Relaxed crystal structures

Rb2K2RhO4 (C2/m), relaxed in r2SCAN:
{"group": "C2/m", "cell": {"a": 9.07, "b": 6.381, "c": 6.384, "beta": 103.2}, "sites": [["Rb", "4i", 0.1897, 0, 0.5877], ["K", "4i", 0.3728, 0, 0.124], ["Rh", "2a", 0, 0, 0], ["O", "8j", 0.101, 0.2114, 0.1926]]}

K2RuTaO6 (Fm-3m), relaxed in HSE06:
{"group": "Fm-3m", "cell": {"a": 7.849}, "sites": [["K", "8c", 0.25, 0.25, 0.25], ["Ru", "4a", 0, 0, 0], ["Ta", "4b", 0.5, 0.5, 0.5], ["O", "24e", 0.2472, 0, 0]]}

K2HfIrO6 (Fm-3m), relaxed in r2SCAN:
{"group": "Fm-3m", "cell": {"a": 7.991}, "sites": [["K", "8c", 0.25, 0.25, 0.25], ["Ir", "4a", 0, 0, 0], ["Hf", "4b", 0.5, 0.5, 0.5], ["O", "24e", 0.2409, 0, 0]]}

K2SnIrO6 (Fm-3m), relaxed in r2SCAN:
{"group": "Fm-3m", "cell": {"a": 7.951}, "sites": [["K", "8c", 0.25, 0.25, 0.25], ["Ir", "4a", 0, 0, 0], ["Sn", "4b", 0.5, 0.5, 0.5], ["O", "24e", 0.2424, 0, 0]]}

K2RhHfO6 (Fm-3m), relaxed in r2SCAN:
{"group": "Fm-3m", "cell": {"a": 7.981}, "sites": [["K", "8c", 0.25, 0.25, 0.25], ["Rh", "4a", 0, 0, 0], ["Hf", "4b", 0.5, 0.5, 0.5], ["O", "24e", 0.241, 0, 0]]}

K2RuNbO6 (Fmm2), relaxed in r2SCAN:
{"group": "Fmm2", "cell": {"a": 5.992, "b": 7.676, "c": 11.591}, "sites": [["K", "8c", 0, 0.2414, 0], ["Ru", "4a", 0, 0, 0.257], ["Nb", "4a", 0, 0, 0.7439], ["O", "8c", 0, 0.2481, 0.2522], ["O", "8d", 0.2444, 0, 0.3663], ["O", "8d", 0.2473, 0, 0.1369]]}

K2HfIrO6 (Fmmm), relaxed in r2SCAN:
{"group": "Fmmm", "cell": {"a": 6.074, "b": 7.824, "c": 11.609}, "sites": [["K", "8c", 0, 0.25, 0.25], ["Hf", "4a", 0, 0, 0], ["Ir", "4b", 0, 0, 0.5], ["O", "8h", 0, 0.2595, 0], ["O", "16n", 0.2354, 0, 0.3841]]}

K2ThIrO6 (Fm-3m), relaxed in r2SCAN:
{"group": "Fm-3m", "cell": {"a": 8.414}, "sites": [["K", "8c", 0.25, 0.25, 0.25], ["Ir", "4a", 0, 0, 0], ["Th", "4b", 0.5, 0.5, 0.5], ["O", "24e", 0.2286, 0, 0]]}

K2WTcO6 (Fm-3m), relaxed in r2SCAN:
{"group": "Fm-3m", "cell": {"a": 7.849}, "sites": [["K", "8c", 0.25, 0.25, 0.25], ["Tc", "4a", 0, 0, 0], ["W", "4b", 0.5, 0.5, 0.5], ["O", "24e", 0.2548, 0, 0]]}

K2MnWO6 (Fm-3m), relaxed in r2SCAN:
{"group": "Fm-3m", "cell": {"a": 7.679}, "sites": [["K", "8c", 0.25, 0.25, 0.25], ["Mn", "4a", 0, 0, 0], ["W", "4b", 0.5, 0.5, 0.5], ["O", "24e", 0.2495, 0, 0]]}

K3MnO4 (I-42m), relaxed in r2SCAN:
{"group": "I-42m", "cell": {"a": 6.494, "c": 6.921}, "sites": [["Mn", "2a", 0, 0, 0], ["K", "2b", 0, 0, 0.5], ["K", "4d", 0, 0.5, 0.25], ["O", "8i", 0.1515, 0.1515, 0.1399]]}
